Relaxed surfaces of BaFe3CuAs3 (Pccm)

Miller indices refer to the conventional cell with roughly a = 5.6 Å, b = 18.9 Å, c = 5.6 Å. A slab's termination, or an adsorbate's site, needn't be the most stable one. Unless it was free, the lattice is the bulk crystal's, which may come from another functional.

A (010) slab with As4Fe4 beyond the crystal's formula (As16Ba4Cu4Fe16), relaxed in r2SCAN:
40
Lattice="5.5543 0 0 -0.0002 5.6961 0 0 0 37.5858" pbc="T T F"
As 1.381 2.853 7.962
As 4.173 5.691 7.962
Fe 0 1.424 9.297
Fe 2.777 1.424 9.304
Fe 0 4.272 9.311
Fe 2.777 4.272 9.319
As 1.37 0.004 10.735
As 4.185 2.844 10.735
Ba 4.146 0 12.647
Ba 1.408 2.848 12.647
As 1.332 0 14.569
As 4.222 2.849 14.569
Cu 2.777 1.424 15.927
Cu 2.777 4.272 15.924
Fe 0 1.424 16.061
Fe 0 4.272 16.056
As 1.395 2.85 17.543
Fe 4.235 2.852 17.537
Fe 1.319 5.692 17.537
As 4.16 5.694 17.543
As 1.395 0.002 20.044
As 4.159 2.846 20.044
Fe 4.235 0.004 20.05
Fe 1.319 2.844 20.05
Fe 0 1.424 21.53
Fe 0 4.272 21.525
Cu 2.777 1.424 21.663
Cu 2.777 4.272 21.659
As 4.222 0 23.017
As 1.332 2.848 23.017
Ba 1.408 0 24.938
Ba 4.146 2.848 24.938
As 1.369 2.853 26.851
As 4.185 5.691 26.851
Fe 0 1.424 28.274
Fe 2.777 1.424 28.266
Fe 0 4.272 28.288
Fe 2.777 4.272 28.281
As 1.381 0.005 29.623
As 4.173 2.843 29.623

A (010) slab with As8Ba2Fe8 beyond the crystal's formula (As32Ba10Cu8Fe32), relaxed in r2SCAN:
82
Lattice="7.956 0 0 -0.2004 7.9532 0 0 0 41.476" pbc="T T F"
Ba 6.817 6.932 8.35
As 1.057 0.94 9.823
As 4.907 4.888 9.822
As 4.995 0.95 9.905
As 0.905 4.937 9.892
Fe 2.996 1.005 11.243
Fe 0.85 2.887 11.229
Fe 4.887 2.947 11.24
Fe 2.954 5.044 11.226
Fe 7.042 1.08 11.26
Fe 6.875 4.986 11.272
Fe 0.805 6.922 11.27
Fe 4.715 6.854 11.262
As 2.887 3.009 12.628
As 6.757 6.994 12.647
As 6.845 3.018 12.692
As 2.767 6.994 12.692
Ba 0.979 1.015 14.627
Ba 4.928 0.994 14.594
Ba 0.857 4.963 14.597
Ba 4.856 4.99 14.628
As 6.847 2.948 16.515
As 2.945 3.026 16.508
As 2.769 6.924 16.515
As 6.825 7.002 16.506
Cu 2.957 1 17.877
Cu 0.919 2.987 17.873
Cu 6.836 4.976 17.877
Cu 4.799 6.962 17.87
Fe 6.936 0.996 17.998
Fe 4.894 2.985 18.006
Fe 2.857 4.973 17.999
Fe 0.816 6.962 18.006
As 0.971 1.004 19.486
As 4.945 0.99 19.486
Fe 6.837 2.931 19.481
Fe 2.953 3.042 19.486
As 0.866 4.968 19.488
As 4.85 4.98 19.486
Fe 2.761 6.909 19.481
Fe 6.831 7.018 19.485
Fe 0.925 0.935 21.99
Fe 4.996 1.047 21.995
As 2.906 2.974 21.99
As 6.889 2.988 21.99
Fe 4.802 4.913 21.991
Fe 0.915 5.022 21.996
As 2.811 6.963 21.988
As 6.783 6.951 21.99
Fe 6.94 0.993 23.47
Fe 4.898 2.982 23.478
Fe 2.86 4.969 23.47
Fe 0.82 6.958 23.477
Cu 2.958 0.99 23.603
Cu 0.921 2.977 23.599
Cu 6.834 4.969 23.606
Cu 4.797 6.954 23.599
As 0.932 0.952 24.968
As 4.986 1.03 24.961
As 4.808 4.929 24.97
As 0.908 5.006 24.961
Ba 2.898 2.962 26.848
Ba 6.777 6.94 26.848
Ba 6.905 2.984 26.883
Ba 2.82 6.968 26.879
As 0.992 0.967 28.848
As 4.989 0.958 28.784
As 0.911 4.935 28.784
As 4.877 4.936 28.829
Fe 6.947 1.029 30.235
Fe 3.029 1.09 30.248
Fe 4.793 2.896 30.215
Fe 0.884 2.971 30.232
Fe 2.873 5.009 30.206
Fe 6.918 5.077 30.213
Fe 4.759 6.943 30.204
Fe 0.725 6.885 30.251
As 6.841 3.028 31.57
As 2.774 6.994 31.585
As 2.822 3.038 31.653
As 6.728 7.042 31.654
Ba 4.818 4.998 33.126

A (010) slab with As6Ba2Cu2Fe2 beyond the crystal's formula (As24Ba8Cu8Fe20), relaxed in r2SCAN:
60
Lattice="5.5543 0 0 -0.0002 5.6961 0 0 0 51.2548" pbc="T T F"
As 4.281 2.852 8.25
As 1.273 5.692 8.25
Cu 2.777 1.424 9.526
Cu 2.777 4.272 9.539
Fe 0 1.424 9.567
Fe 0 4.272 9.577
As 4.212 0.005 10.894
As 1.342 2.843 10.894
Ba 1.408 0 12.797
Ba 4.146 2.848 12.797
As 1.384 2.853 14.733
As 4.17 5.692 14.733
Fe 0 1.424 16.139
Fe 2.777 1.424 16.138
Fe 0 4.272 16.145
Fe 2.777 4.272 16.143
As 1.386 0 17.544
As 4.168 2.848 17.544
Ba 4.148 0.001 19.498
Ba 1.406 2.847 19.498
As 1.333 0 21.398
As 4.221 2.848 21.398
Cu 2.777 1.424 22.76
Cu 2.777 4.272 22.756
Fe 0 1.424 22.896
Fe 0 4.272 22.889
As 1.396 2.85 24.374
Fe 4.232 2.853 24.37
Fe 1.322 5.691 24.37
As 4.158 5.694 24.374
As 1.396 0.002 26.878
Fe 4.232 0.005 26.883
Fe 1.322 2.843 26.883
As 4.158 2.846 26.878
Fe 0 1.424 28.364
Fe 0 4.272 28.357
Cu 2.777 1.424 28.497
Cu 2.777 4.272 28.492
As 4.221 0 29.855
As 1.333 2.848 29.855
Ba 4.148 2.849 31.755
Ba 1.406 5.695 31.755
As 4.168 0 33.709
As 1.386 2.848 33.709
Fe 0 1.424 35.108
Fe 2.777 1.424 35.11
Fe 0 4.272 35.114
Fe 2.777 4.272 35.114
As 1.385 0.004 36.52
As 4.17 2.844 36.52
Ba 4.146 0 38.456
Ba 1.408 2.848 38.456
As 4.212 2.853 40.358
As 1.342 5.691 40.358
Fe 0 1.424 41.676
Cu 2.777 1.424 41.714
Fe 0 4.272 41.686
Cu 2.777 4.272 41.727
As 4.281 0.004 43.003
As 1.273 2.844 43.003

A (010) slab with As10Cu6Fe10 beyond the crystal's formula (As40Ba10Cu16Fe40), relaxed in r2SCAN:
106
Lattice="7.956 0 0 -0.2004 7.9532 0 0 0 47.0575" pbc="T T F"
Ba 4.92 5.046 8.352
As 6.842 2.969 9.824
As 2.795 6.914 9.825
As 6.886 7.059 9.847
As 2.978 3.052 9.886
Cu 3.01 0.99 11.154
Cu 0.915 3.034 11.151
Cu 6.847 5.012 11.218
Cu 4.84 6.971 11.215
Fe 6.964 1.045 11.282
Fe 4.935 2.98 11.341
Fe 2.855 5.007 11.339
Fe 0.871 6.987 11.286
As 1.008 1.035 12.79
As 4.982 1 12.802
Fe 2.958 3.035 12.77
Fe 6.885 2.961 12.8
As 0.876 5.003 12.802
As 4.837 4.962 12.837
Fe 2.792 6.953 12.8
Fe 6.909 7.087 12.791
Fe 0.911 0.93 15.286
Fe 4.992 1.03 15.299
As 2.909 2.981 15.278
As 6.901 2.986 15.299
Fe 4.816 4.933 15.322
Fe 0.9 5.021 15.299
As 6.771 6.94 15.295
As 2.809 6.976 15.299
Fe 6.936 0.987 16.777
Fe 4.898 2.976 16.766
Fe 2.853 4.971 16.761
Fe 0.813 6.958 16.782
Cu 2.948 1.009 16.904
Cu 0.935 2.972 16.901
Cu 6.845 4.96 16.925
Cu 4.786 6.967 16.921
As 0.927 0.95 18.274
As 4.98 1.041 18.271
As 4.805 4.927 18.26
As 0.916 5.004 18.271
Ba 2.897 2.971 20.177
Ba 6.898 2.994 20.178
Ba 6.772 6.945 20.178
Ba 2.82 6.97 20.178
As 0.965 0.994 22.126
As 4.952 0.993 22.126
As 0.873 4.971 22.126
As 4.843 4.971 22.125
Fe 2.959 0.994 23.525
Fe 6.937 0.995 23.536
Fe 0.919 2.983 23.534
Fe 4.897 2.982 23.524
Fe 2.858 4.971 23.534
Fe 6.836 4.971 23.525
Fe 0.819 6.959 23.525
Fe 4.797 6.959 23.534
As 2.912 2.983 24.933
As 6.882 2.983 24.933
As 2.804 6.959 24.933
As 6.79 6.959 24.934
Ba 0.981 1.006 26.882
Ba 4.936 0.983 26.882
Ba 0.857 4.96 26.881
Ba 4.861 4.985 26.881
As 6.854 2.936 28.789
As 2.95 3.026 28.785
As 2.761 6.926 28.789
As 6.828 7.003 28.799
Cu 6.847 4.963 30.138
Cu 4.789 6.97 30.134
Cu 2.943 1.005 30.158
Cu 0.93 2.967 30.155
Fe 6.936 1.001 30.293
Fe 4.898 2.989 30.282
Fe 2.864 4.972 30.278
Fe 0.825 6.959 30.298
Fe 6.818 6.997 31.738
As 0.969 0.996 31.781
As 4.933 0.991 31.76
Fe 6.842 2.946 31.761
Fe 2.967 3.047 31.773
As 0.868 4.954 31.76
As 4.863 4.99 31.764
Fe 2.777 6.909 31.76
As 6.797 6.968 34.222
Fe 0.92 0.941 34.289
Fe 4.949 1.016 34.259
As 2.87 2.942 34.269
As 6.852 2.977 34.258
Fe 4.725 4.843 34.268
Fe 0.886 4.977 34.259
As 2.802 6.927 34.257
Fe 6.899 0.997 35.718
Fe 0.822 6.923 35.721
Fe 4.87 2.931 35.777
Fe 2.807 4.943 35.773
Cu 6.794 4.959 35.844
Cu 4.786 6.918 35.841
Cu 2.963 0.943 35.908
Cu 0.868 2.987 35.905
As 0.9 0.925 37.173
As 4.992 1.008 37.235
As 4.747 4.871 37.212
As 0.883 5.016 37.235
Ba 6.713 6.885 38.708

A (010) slab with As6Ba2Cu2 beyond the crystal's formula (As48Ba16Cu16Fe42), relaxed in r2SCAN:
122
Lattice="7.956 0 0 -0.2004 7.9532 0 0 0 51.2548" pbc="T T F"
As 3.052 3.059 8.099
As 6.842 7.119 8.103
Fe 5.011 1.046 8.237
As 6.761 2.857 8.206
As 2.93 7.086 8.228
Cu 0.961 2.973 9.484
Fe 2.866 5.034 9.46
Cu 6.819 5.019 9.478
Fe 0.875 6.974 9.453
Fe 6.981 0.965 9.593
Cu 2.843 1.156 9.598
Fe 4.858 3.027 9.577
Cu 4.952 6.853 9.616
As 0.889 5 10.83
As 0.921 0.944 10.938
As 4.97 1.029 10.887
As 4.799 4.915 10.937
Ba 2.877 2.983 12.825
Ba 6.912 3.009 12.775
Ba 6.788 6.928 12.827
Ba 2.807 6.958 12.761
As 0.966 0.992 14.743
As 4.952 0.992 14.714
As 0.875 4.97 14.743
As 4.842 4.969 14.742
Fe 2.965 0.996 16.136
Fe 6.931 0.995 16.141
Fe 0.915 2.979 16.149
Fe 4.895 2.974 16.137
Fe 6.836 4.972 16.145
Fe 0.818 6.957 16.146
Fe 4.794 6.963 16.139
Fe 2.861 4.974 16.151
As 2.909 2.983 17.544
As 6.879 2.979 17.545
As 2.807 6.961 17.546
As 6.784 6.964 17.544
Ba 0.98 1.006 19.496
Ba 4.933 0.982 19.5
Ba 0.855 4.958 19.498
Ba 4.858 4.982 19.496
As 6.846 2.943 21.4
As 2.946 3.022 21.399
As 2.767 6.919 21.4
As 6.824 6.998 21.399
Cu 2.958 0.993 22.763
Cu 0.917 2.983 22.757
Cu 6.836 4.97 22.764
Cu 4.795 6.959 22.757
Fe 6.936 0.993 22.888
Fe 4.895 2.983 22.896
Fe 2.858 4.97 22.888
Fe 0.817 6.96 22.896
As 0.971 1.001 24.375
As 4.944 0.988 24.375
Fe 6.84 2.928 24.371
Fe 2.95 3.034 24.372
As 0.866 4.964 24.376
As 4.849 4.978 24.375
Fe 2.762 6.905 24.371
Fe 6.828 7.011 24.372
Fe 0.926 0.943 26.881
Fe 4.993 1.049 26.882
As 2.905 2.976 26.878
As 6.889 2.99 26.878
Fe 4.804 4.919 26.881
Fe 0.914 5.026 26.882
As 2.81 6.966 26.877
As 6.783 6.953 26.878
Fe 6.937 0.994 28.357
Fe 4.896 2.984 28.365
Fe 2.859 4.971 28.357
Fe 0.818 6.961 28.365
Cu 2.959 0.994 28.496
Cu 0.919 2.984 28.49
Cu 6.837 4.971 28.496
Cu 4.796 6.96 28.49
As 0.931 0.956 29.854
As 4.987 1.035 29.853
As 4.808 4.933 29.854
As 0.909 5.012 29.853
Ba 2.896 2.972 31.757
Ba 6.899 2.995 31.753
Ba 6.774 6.948 31.757
Ba 2.821 6.972 31.755
As 0.967 0.994 33.709
As 4.953 0.998 33.708
As 0.869 4.969 33.707
As 4.848 4.967 33.709
Fe 2.961 0.998 35.104
Fe 6.938 1.003 35.116
Fe 0.911 2.982 35.117
Fe 4.901 2.982 35.112
Fe 2.858 4.973 35.107
Fe 6.838 4.968 35.114
Fe 0.815 6.957 35.102
Fe 4.796 6.959 35.108
As 2.911 2.985 36.51
As 6.88 2.985 36.539
As 2.801 6.961 36.51
As 6.79 6.962 36.511
Ba 0.999 0.994 38.428
Ba 4.844 5.003 38.426
Ba 4.921 0.969 38.478
Ba 0.869 4.972 38.492
As 2.956 3.034 40.315
As 6.833 7.015 40.316
As 6.862 2.948 40.366
As 2.787 6.93 40.423
Cu 6.679 5.078 41.638
Fe 6.974 0.95 41.676
Cu 1.034 2.822 41.654
Fe 4.852 3.013 41.66
Cu 2.915 1.005 41.769
Fe 2.801 4.957 41.8
Fe 0.81 6.897 41.793
Cu 4.813 6.912 41.775
As 5.071 1.121 43.048
Fe 6.823 2.931 43.016
As 0.746 4.844 43.025
As 0.824 0.919 43.154
As 4.79 4.812 43.15

A (010) slab with As8Ba2Cu2 beyond the crystal's formula (As50Ba16Cu16Fe42), relaxed in r2SCAN:
124
Lattice="5.5543 0 0 -0.0003 11.3921 0 0 0 56.2565" pbc="T T F"
As 0.11 7.428 9.276
As 1.262 5.456 10.515
As 3.956 8.671 10.61
Fe 1.466 8.834 10.634
As 1.264 11.384 10.575
As 4.238 2.795 10.656
Fe 0.006 7.185 11.802
Cu 2.701 6.935 11.939
Fe 0.027 1.432 11.996
Cu 2.753 1.424 11.981
Cu 2.796 4.224 12.031
Fe 5.533 4.164 12.003
Fe 5.45 9.994 12.012
Cu 2.67 10.273 12.261
As 4.24 5.701 13.305
As 1.358 2.834 13.405
As 1.359 8.546 13.358
As 4.254 0.102 13.453
Ba 1.403 5.708 15.247
Ba 4.157 2.883 15.309
Ba 4.149 8.561 15.271
Ba 1.407 0.031 15.356
As 1.388 2.881 17.242
As 4.168 5.717 17.215
As 1.386 8.563 17.22
As 4.17 0.019 17.251
Fe 0.009 1.447 18.647
Fe 2.772 1.447 18.647
Fe 2.786 4.299 18.64
Fe 5.547 4.3 18.641
Fe 0 7.14 18.625
Fe 2.779 7.14 18.627
Fe 0.004 9.982 18.644
Fe 2.776 9.982 18.642
As 1.388 0.015 20.045
As 4.17 2.869 20.043
As 1.387 5.72 20.036
As 4.17 8.559 20.039
Ba 4.15 0.018 21.994
Ba 1.408 2.868 21.993
Ba 4.15 5.717 21.991
Ba 1.408 8.559 21.993
As 1.334 0.018 23.894
As 4.223 2.865 23.894
As 1.334 5.714 23.895
As 4.223 8.561 23.895
Cu 2.779 1.441 25.257
Cu 2.779 4.289 25.251
Cu 2.779 7.137 25.257
Cu 2.779 9.986 25.251
Fe 0.001 1.441 25.392
Fe 0.002 4.289 25.384
Fe 0.001 7.137 25.392
Fe 0.002 9.986 25.384
Fe 1.323 0.013 26.866
As 4.161 0.014 26.871
As 1.396 2.867 26.871
Fe 4.235 2.871 26.866
Fe 1.323 5.707 26.866
As 4.161 5.71 26.871
As 1.396 8.564 26.871
Fe 4.235 8.568 26.866
As 1.395 0.017 29.373
Fe 4.233 0.019 29.378
Fe 1.322 2.855 29.378
As 4.16 2.859 29.373
As 1.395 5.713 29.373
Fe 4.234 5.714 29.378
Fe 1.321 8.552 29.378
As 4.16 8.556 29.373
Fe 0 1.437 30.86
Fe 0.001 4.285 30.852
Fe 0 7.133 30.86
Fe 0.001 9.982 30.852
Cu 2.778 1.438 30.993
Cu 2.777 4.286 30.987
Cu 2.778 7.133 30.992
Cu 2.777 9.982 30.987
As 4.222 0.013 32.35
As 1.333 2.862 32.35
As 4.222 5.709 32.349
As 1.333 8.558 32.348
Ba 1.407 0.013 34.253
Ba 4.149 2.86 34.253
Ba 1.406 5.707 34.252
Ba 4.149 8.559 34.25
As 4.17 0.012 36.208
As 1.387 2.859 36.206
As 4.168 5.709 36.199
As 1.386 8.56 36.2
Fe 0.004 1.434 37.611
Fe 2.777 1.434 37.612
Fe 2.788 4.276 37.604
Fe 5.543 4.276 37.603
Fe 0.001 7.134 37.595
Fe 2.776 7.134 37.595
Fe 0.009 9.987 37.61
Fe 2.77 9.986 37.61
As 1.389 0.019 39.03
As 4.17 2.85 39.024
As 1.387 5.703 38.993
As 4.168 8.559 39.001
Ba 4.148 5.716 40.888
Ba 1.399 8.568 40.932
Ba 4.154 0.001 40.999
Ba 1.409 2.853 40.978
As 1.304 5.781 42.786
As 4.199 8.525 42.837
As 4.196 2.843 42.89
As 1.317 11.382 42.944
Cu 2.888 4.572 43.989
Fe 0.105 4.29 44.235
Fe 5.53 7.114 44.242
Fe 0.025 9.844 44.245
Cu 2.761 9.907 44.221
Cu 2.859 1.227 44.306
Cu 2.804 7.112 44.257
Fe 5.551 1.478 44.445
As 1.6 2.963 45.634
Fe 4.09 3.129 45.613
As 1.318 8.473 45.591
As 4.291 5.682 45.674
As 4.299 11.141 45.731
As 5.445 1.721 46.972
